Relaxed structures: R-3c LaCuO3(10-14) on P-6m2 WC(11-20)

2 cells of LaCuO3(10-14) on 6 of WC(11-20), with [1-210] along [0001]; the film is strained by +3.6% and −1.8% in the plane and −0.4% along its normal. The learned potential PET-MAD placed the film on the substrate, for up to three pairs of terminations. DFT then relaxed up to 6 Å on each side of the interface, with the rest of the substrate held and the rest of the film rigid, and the same atoms of each slab alone.

The interface (48 C, 20 Cu, 20 La, 60 O and 48 W atoms), relaxed in r2SCAN+rVV10:
196
Lattice="5.6658 0 0 0 15.0944 0 0 0 38.4" pbc="T T F"
C 1.417 0.961 6.838
C 4.25 0.961 6.838
W 0 2.423 6.805
W 2.833 2.423 6.805
C 1.417 5.992 6.838
C 4.25 5.992 6.838
W 0 7.454 6.805
W 2.833 7.454 6.805
C 1.417 11.024 6.838
C 4.25 11.024 6.838
W 0 12.486 6.805
W 2.833 12.486 6.805
W 0.001 0.006 8.102
W 2.834 0.006 8.102
C 1.415 3.365 8.133
C 4.248 3.365 8.133
W 0.001 5.037 8.102
W 2.834 5.037 8.102
C 1.415 8.396 8.133
C 4.248 8.396 8.133
W 0.001 10.069 8.102
W 2.834 10.069 8.102
C 1.415 13.428 8.133
C 4.248 13.428 8.133
C 1.415 0.836 9.603
C 4.248 0.836 9.603
W 0 2.526 9.603
W 2.833 2.526 9.603
C 1.415 5.867 9.603
C 4.248 5.867 9.603
W 0 7.557 9.603
W 2.833 7.557 9.603
C 1.415 10.899 9.603
C 4.248 10.899 9.603
W 0 12.589 9.603
W 2.833 12.589 9.603
W 0.001 0 11.048
W 2.834 0 11.048
W 0.001 5.031 11.048
W 2.834 5.031 11.048
W 0.001 10.063 11.048
W 2.834 10.063 11.048
C 1.414 3.351 11.052
C 4.247 3.351 11.052
C 1.414 8.382 11.052
C 4.247 8.382 11.052
C 1.414 13.414 11.052
C 4.247 13.414 11.052
C 1.417 0.845 12.489
C 4.25 0.843 12.489
W 0.001 2.516 12.499
W 2.834 2.516 12.496
C 1.417 5.876 12.504
C 4.25 5.878 12.5
W 2.832 7.548 12.517
W 5.665 7.547 12.518
C 1.415 10.9 12.498
C 4.249 10.896 12.503
W -0.001 12.574 12.504
W 2.832 12.574 12.502
W 0.002 0.002 13.94
W 2.835 0 13.935
C 1.418 3.361 13.928
C 4.253 3.362 13.931
C 1.416 13.421 13.933
C 4.252 13.421 13.935
W 0.004 5.034 13.954
W 2.833 5.034 13.952
C 1.414 8.377 13.985
C 4.246 8.381 13.965
W 2.829 10.054 13.95
W 5.663 10.055 13.956
C 1.414 0.829 15.397
C 4.26 0.831 15.385
W 0.005 2.534 15.402
W 2.837 2.546 15.399
C 1.418 5.864 15.434
C 4.255 5.875 15.419
C 1.406 10.898 15.388
C 4.252 10.906 15.409
W 2.833 12.611 15.405
W 5.665 12.608 15.415
W 2.844 7.565 15.46
W 5.653 7.56 15.454
C 1.426 3.425 16.653
C 4.254 3.456 16.657
C 1.423 13.53 16.683
C 4.252 13.541 16.687
W 2.831 4.983 16.839
C 4.248 8.509 16.76
W 2.833 10.107 16.826
W 2.841 15.069 16.813
W 0.008 4.971 16.877
C 1.396 8.474 16.878
W 5.636 10.089 16.863
W 5.664 15.075 16.86
O 4.201 0.762 18.059
O 1.417 10.865 18.067
O 1.495 0.586 18.2
O 1.449 5.472 18.192
O 1.351 8.192 18.241
O 4.163 10.783 18.188
O 4.262 5.606 18.262
Cu 5.34 8.263 19.223
Cu 4.811 4.115 19.337
Cu 5.043 11.671 19.611
Cu 4.914 0.482 19.731
La 2.014 2.548 19.826
O 5.432 2.51 19.984
La 2.076 13.782 19.995
La 2.454 6.393 20.068
La 2.28 10.006 20.127
O 3.932 8.348 20.444
O 3.218 0.669 20.778
O 3.54 4.311 20.873
O 0.711 12.004 20.852
O 0.956 8.084 21.038
O 3.613 11.853 20.984
O 0.455 15.086 21.025
O 0.813 4.882 21.051
O 1.785 2.464 22.26
Cu 2.155 0.601 22.409
Cu 2.192 4.44 22.394
La 5.017 2.589 22.464
O 2.691 6.381 22.532
Cu 2.293 8.203 22.515
O 1.944 10.056 22.52
Cu 2.229 11.955 22.464
O 2.513 13.824 22.459
La 5.176 6.319 22.57
La 5.14 10.115 22.649
La 4.988 13.816 22.653
O 3.811 0.839 23.678
O 3.754 8.467 23.693
O 0.766 12.11 23.729
O 3.582 4.136 23.762
O 0.775 4.606 23.751
O 0.93 0.414 23.854
O 0.799 7.962 23.879
O 3.67 11.726 23.86
Cu 5.078 0.617 25.171
La 2.228 2.503 25.17
O 5.425 2.504 25.17
Cu 5.078 4.39 25.171
La 2.261 6.277 25.171
O 4.73 6.276 25.169
Cu 5.078 8.164 25.171
La 2.228 10.05 25.17
O 5.425 10.051 25.17
Cu 5.078 11.937 25.171
La 2.261 13.824 25.171
O 4.73 13.823 25.169
O 3.562 0.817 26.426
O 0.931 4.589 26.425
O 3.562 8.364 26.426
O 0.931 12.136 26.425
O 0.751 0.385 26.51
O 0.751 7.932 26.51
O 3.763 4.109 26.657
O 3.763 11.656 26.657
Cu 2.259 0.579 27.814
Cu 2.279 4.361 27.839
O 2.639 6.248 27.811
Cu 2.259 8.126 27.814
Cu 2.279 11.908 27.839
O 2.639 13.795 27.811
La 5.071 2.447 27.919
O 1.941 2.465 27.889
La 5.076 6.238 27.852
O 1.941 10.012 27.889
La 5.071 9.994 27.919
La 5.076 13.785 27.852
O 0.872 0.353 29.024
O 0.815 4.566 28.966
O 0.872 7.9 29.024
O 0.815 12.113 28.966
O 3.727 0.759 29.404
O 3.727 8.306 29.404
O 3.646 4.154 29.51
O 3.646 11.701 29.51
O 5.36 2.46 30.431
O 5.36 10.007 30.431
La 2.075 2.451 30.516
La 2.215 6.223 30.457
La 2.075 9.999 30.516
La 2.215 13.77 30.457
Cu 5.215 0.552 30.597
Cu 5.194 4.362 30.608
O 4.744 6.233 30.568
Cu 5.215 8.099 30.597
Cu 5.194 11.909 30.608
O 4.744 13.78 30.568
O 1.165 4.42 31.527
O 1.165 11.967 31.527
O 1.169 0.487 31.557
O 1.169 8.034 31.557

The strained slab of R-3c LaCuO3(10-14) alone (20 Cu, 20 La and 60 O atoms), relaxed in r2SCAN+rVV10:
100
Lattice="5.6658 0 0 0 15.0944 0 0 0 25.92" pbc="T T F"
O 0.987 0.51 6.575
O 0.986 4.446 6.552
O 0.987 8.057 6.575
O 0.986 11.993 6.552
Cu 5.045 0.574 7.494
Cu 5.054 4.379 7.496
Cu 5.045 8.121 7.494
Cu 5.054 11.926 7.496
La 1.912 2.481 7.594
O 4.66 6.248 7.607
La 1.912 10.028 7.594
O 4.66 13.795 7.607
O 5.194 2.475 7.677
La 2.039 6.253 7.663
O 5.194 10.022 7.677
La 2.039 13.8 7.663
O 3.512 0.751 8.589
O 3.552 4.201 8.647
O 3.512 8.298 8.589
O 3.552 11.748 8.647
O 0.706 4.582 9.107
O 0.707 12.129 9.107
O 0.67 0.369 9.153
O 0.67 7.916 9.153
O 1.766 2.466 10.198
La 4.885 2.489 10.182
O 1.766 10.013 10.198
La 4.885 10.036 10.182
Cu 2.1 0.576 10.296
Cu 2.083 4.356 10.302
O 2.442 6.237 10.336
La 4.894 6.25 10.27
Cu 2.099 8.123 10.296
Cu 2.083 11.903 10.302
O 2.442 13.784 10.336
La 4.894 13.797 10.27
O 3.564 0.834 11.479
O 3.565 8.381 11.479
O 3.442 4.083 11.601
O 0.591 4.544 11.644
O 3.442 11.63 11.601
O 0.591 12.091 11.644
O 0.701 0.373 11.737
O 0.701 7.92 11.737
Cu 4.906 0.558 12.956
La 2.057 2.444 12.956
O 5.253 2.445 12.955
Cu 4.907 4.332 12.956
La 2.089 6.218 12.956
O 4.559 6.218 12.955
Cu 4.906 8.105 12.956
La 2.057 9.991 12.956
O 5.253 9.992 12.955
Cu 4.907 11.879 12.956
La 2.089 13.765 12.956
O 4.559 13.765 12.955
O 3.391 0.758 14.211
O 0.759 4.53 14.21
O 3.391 8.306 14.211
O 0.759 12.077 14.21
O 0.58 0.326 14.296
O 0.58 7.873 14.296
O 3.592 4.05 14.442
O 3.592 11.597 14.442
Cu 2.087 0.52 15.6
Cu 2.107 4.302 15.624
O 2.468 6.189 15.596
La 4.904 6.179 15.637
Cu 2.087 8.067 15.6
Cu 2.107 11.849 15.624
O 2.468 13.736 15.596
La 4.904 13.727 15.637
O 1.769 2.406 15.674
La 4.899 2.388 15.704
La 4.899 9.935 15.704
O 1.769 9.954 15.674
O 0.7 0.294 16.809
O 0.643 4.507 16.751
O 0.7 7.841 16.809
O 0.643 12.055 16.751
O 3.555 0.7 17.189
O 3.555 8.247 17.189
O 3.474 4.095 17.295
O 3.474 11.642 17.295
O 5.188 2.401 18.216
La 2.043 6.164 18.242
O 5.188 9.948 18.216
La 2.043 13.711 18.242
La 1.904 2.393 18.301
La 1.904 9.94 18.301
Cu 5.044 0.493 18.383
Cu 5.022 4.304 18.393
O 4.573 6.174 18.354
Cu 5.044 8.04 18.383
Cu 5.022 11.851 18.393
O 4.573 13.721 18.354
O 0.998 0.428 19.342
O 0.993 4.361 19.312
O 0.998 7.975 19.342
O 0.993 11.908 19.312

The interface (48 C, 20 Cu, 20 La, 60 O and 48 W atoms), relaxed in r2SCAN+rVV10:
196
Lattice="5.6658 0 0 0 15.0944 0 0 0 38.4" pbc="T T F"
C 1.417 0.961 6.848
C 4.25 0.961 6.848
W 0 2.423 6.816
W 2.833 2.423 6.816
C 1.417 5.992 6.848
C 4.25 5.992 6.848
W 0 7.454 6.816
W 2.833 7.454 6.816
C 1.417 11.024 6.848
C 4.25 11.024 6.848
W 0 12.486 6.816
W 2.833 12.486 6.816
W 0.001 0.006 8.113
W 2.834 0.006 8.113
C 1.415 3.365 8.144
C 4.248 3.365 8.144
W 0.001 5.037 8.113
W 2.834 5.037 8.113
C 1.415 8.396 8.144
C 4.248 8.396 8.144
W 0.001 10.069 8.113
W 2.834 10.069 8.113
C 1.415 13.428 8.144
C 4.248 13.428 8.144
C 1.415 0.836 9.614
C 4.248 0.836 9.614
W 0 2.526 9.614
W 2.833 2.526 9.614
C 1.415 5.867 9.614
C 4.248 5.867 9.614
W 0 7.557 9.614
W 2.833 7.557 9.614
C 1.415 10.899 9.614
C 4.248 10.899 9.614
W 0 12.589 9.614
W 2.833 12.589 9.614
W 0.001 0 11.058
W 2.834 0 11.058
C 1.414 3.351 11.063
C 4.247 3.351 11.063
W 0.001 5.031 11.058
W 2.834 5.031 11.058
C 1.414 8.382 11.063
C 4.247 8.382 11.063
W 0.001 10.063 11.058
W 2.834 10.063 11.058
C 1.414 13.414 11.063
C 4.247 13.414 11.063
C 1.417 0.849 12.502
C 4.246 0.848 12.501
W 2.832 2.518 12.518
W 5.665 2.521 12.514
C 1.419 5.875 12.511
C 4.251 5.874 12.514
W 0.001 7.545 12.521
W 2.835 7.544 12.524
C 1.416 10.895 12.509
C 4.248 10.899 12.507
W 2.831 12.572 12.509
W 5.663 12.573 12.507
C 1.418 13.422 13.941
C 4.238 13.422 13.937
W 5.662 15.09 13.932
W 2.828 0.001 13.953
C 1.42 3.361 13.965
C 4.248 3.357 13.96
W 0.001 5.035 13.967
W 2.839 5.035 13.973
C 1.421 8.382 13.958
C 4.253 8.377 13.986
W 2.833 10.051 13.959
W 5.664 10.053 13.954
C 1.421 0.826 15.442
C 4.229 0.834 15.426
W 5.664 2.538 15.418
C 1.428 5.873 15.419
W 0.024 7.574 15.443
C 1.415 10.901 15.404
C 4.24 10.89 15.405
W 2.827 12.59 15.415
W 5.66 12.595 15.395
W 2.831 2.53 15.451
C 4.255 5.863 15.457
W 2.833 7.568 15.462
C 4.257 3.441 16.685
C 1.419 3.453 16.718
C 1.428 8.53 16.684
C 1.369 13.532 16.694
C 4.261 13.519 16.686
W 0.004 10.101 16.842
W 5.638 15.082 16.79
W 2.841 4.993 16.886
W 5.661 4.974 16.861
C 4.298 8.488 16.87
W 2.812 10.092 16.881
W 2.823 14.925 16.942
O 1.411 10.82 18.122
O 1.398 5.644 18.183
O 4.596 8.252 18.206
O 4.228 10.863 18.178
O 4.266 5.562 18.267
O 0.029 0.837 18.416
O 2.742 14.794 18.82
Cu 3.197 8.581 19.442
Cu 3.254 1.255 19.625
Cu 3.283 11.939 19.564
Cu 3.143 4.876 19.726
La 0.299 2.893 19.973
O 3.649 2.986 20.03
La 0.281 6.781 20.007
La 0.559 14.221 20.118
La 0.254 10.472 20.166
O 1.752 8.655 20.562
O 1.653 4.744 20.941
O 1.932 12.174 20.88
O 4.698 12.492 20.884
O 1.684 1.204 20.996
O 4.611 0.639 21.107
O 4.479 5.346 21.149
O 4.536 8.553 21.081
O 5.629 2.992 22.382
Cu 0.365 1.057 22.484
La 3.164 3.056 22.529
Cu 0.294 4.909 22.47
O 0.716 6.796 22.521
Cu 0.345 8.635 22.521
Cu 0.378 12.379 22.514
O 0.772 14.222 22.534
O 0.03 10.504 22.571
La 3.249 14.366 22.649
La 3.176 6.806 22.667
La 3.213 10.584 22.696
O 1.859 1.318 23.733
O 1.853 8.875 23.703
O 1.724 4.629 23.846
O 4.54 5.07 23.816
O 4.482 12.605 23.769
O 4.694 0.846 23.918
O 1.726 12.143 23.906
O 4.602 8.41 23.961
Cu 3.185 1.074 25.215
La 0.336 2.96 25.214
O 3.532 2.961 25.214
Cu 3.186 4.847 25.214
La 0.368 6.734 25.215
O 2.838 6.733 25.213
Cu 3.185 8.621 25.215
La 0.336 10.507 25.214
O 3.532 10.508 25.214
Cu 3.186 12.395 25.214
La 0.368 14.281 25.215
O 2.838 14.281 25.213
O 1.67 1.274 26.47
O 4.704 5.046 26.469
O 1.67 8.822 26.47
O 4.704 12.593 26.469
O 4.511 0.819 26.712
O 1.862 4.594 26.714
O 4.511 8.366 26.712
O 1.862 12.142 26.714
Cu 0.346 1.032 27.897
O 0.008 2.911 27.927
La 3.193 2.93 27.94
Cu 0.358 4.806 27.896
O 0.696 6.686 27.927
La 3.175 6.704 27.94
Cu 0.346 8.58 27.897
O 0.008 10.458 27.927
La 3.193 10.477 27.94
Cu 0.358 12.353 27.896
O 0.696 14.233 27.927
La 3.175 14.251 27.94
O 1.826 1.215 29.008
O 4.547 4.989 29.011
O 1.826 8.762 29.008
O 4.547 12.536 29.011
O 4.622 0.783 29.598
O 1.744 4.554 29.598
O 4.622 8.33 29.598
O 1.744 12.101 29.598
La 0.283 2.843 30.562
O 3.501 2.843 30.574
La 0.418 6.615 30.562
O 2.866 6.615 30.568
La 0.283 10.39 30.562
O 3.501 10.39 30.574
La 0.418 14.163 30.562
O 2.866 14.162 30.568
Cu 3.036 0.966 30.663
Cu 3.33 4.739 30.665
Cu 3.036 8.513 30.663
Cu 3.33 12.286 30.665
O 1.408 1.073 31.587
O 4.955 4.848 31.592
O 1.408 8.62 31.587
O 4.955 12.395 31.592

The strained slab of R-3c LaCuO3(10-14) alone (20 Cu, 20 La and 60 O atoms), relaxed in r2SCAN+rVV10:
100
Lattice="5.6658 0 0 0 15.0944 0 0 0 25.92" pbc="T T F"
O 4.923 1.095 6.582
O 1.429 4.869 6.582
O 4.923 8.642 6.581
O 1.427 12.416 6.582
Cu 3.308 1.188 7.494
Cu 3.044 4.962 7.494
Cu 3.308 8.735 7.495
Cu 3.043 12.509 7.494
La 0.275 3.095 7.607
O 3.461 3.078 7.629
La 0.411 6.868 7.607
O 2.891 6.852 7.629
La 0.274 10.642 7.607
O 3.461 10.626 7.629
La 0.411 14.415 7.607
O 2.891 14.399 7.629
O 1.729 1.358 8.566
O 4.623 5.131 8.566
O 1.729 8.905 8.566
O 4.622 12.678 8.566
O 4.535 0.957 9.18
O 1.817 4.73 9.181
O 4.535 8.504 9.18
O 1.817 12.277 9.181
La 3.189 2.994 10.228
La 3.163 6.767 10.228
La 3.189 10.541 10.228
La 3.163 14.314 10.228
Cu 0.348 1.118 10.282
O 0.021 3.009 10.252
Cu 0.338 4.891 10.283
O 0.665 6.782 10.251
Cu 0.348 8.665 10.282
O 0.021 10.556 10.253
Cu 0.338 12.438 10.283
O 0.666 14.329 10.252
O 1.854 1.31 11.442
O 4.498 5.085 11.442
O 1.854 8.857 11.442
O 4.498 12.632 11.442
O 4.69 0.88 11.78
O 1.662 4.653 11.78
O 4.691 8.427 11.78
O 1.663 12.2 11.78
Cu 3.176 1.063 12.947
La 0.327 2.949 12.946
O 3.523 2.95 12.946
Cu 3.177 4.836 12.947
La 0.359 6.723 12.947
O 2.829 6.722 12.945
Cu 3.176 8.61 12.947
La 0.327 10.496 12.946
O 3.523 10.497 12.946
Cu 3.177 12.383 12.947
La 0.359 14.27 12.947
O 2.829 14.27 12.945
O 1.661 1.263 14.202
O 4.695 5.035 14.201
O 1.661 8.811 14.202
O 4.695 12.582 14.201
O 4.502 0.808 14.444
O 1.852 4.583 14.446
O 4.502 8.355 14.444
O 1.852 12.13 14.446
Cu 0.337 1.021 15.629
Cu 0.348 4.795 15.628
Cu 0.337 8.569 15.629
Cu 0.348 12.342 15.628
La 3.184 2.919 15.672
O 5.664 2.9 15.659
O 0.686 6.674 15.659
La 3.166 6.693 15.672
O 5.664 10.447 15.659
La 3.184 10.466 15.672
O 0.686 14.222 15.659
La 3.166 14.24 15.672
O 1.817 1.204 16.74
O 4.538 4.978 16.743
O 1.817 8.751 16.74
O 4.538 12.525 16.743
O 4.613 0.772 17.331
O 1.735 4.542 17.33
O 4.613 8.319 17.331
O 1.735 12.09 17.33
La 0.274 2.832 18.294
O 3.492 2.832 18.307
La 0.409 6.604 18.294
O 2.857 6.604 18.3
La 0.274 10.379 18.294
O 3.492 10.379 18.307
La 0.409 14.152 18.294
O 2.857 14.151 18.3
Cu 3.027 0.955 18.395
Cu 3.32 4.728 18.397
Cu 3.027 8.502 18.395
Cu 3.32 12.275 18.397
O 1.399 1.062 19.319
O 4.946 4.837 19.324
O 1.399 8.609 19.319
O 4.946 12.384 19.324
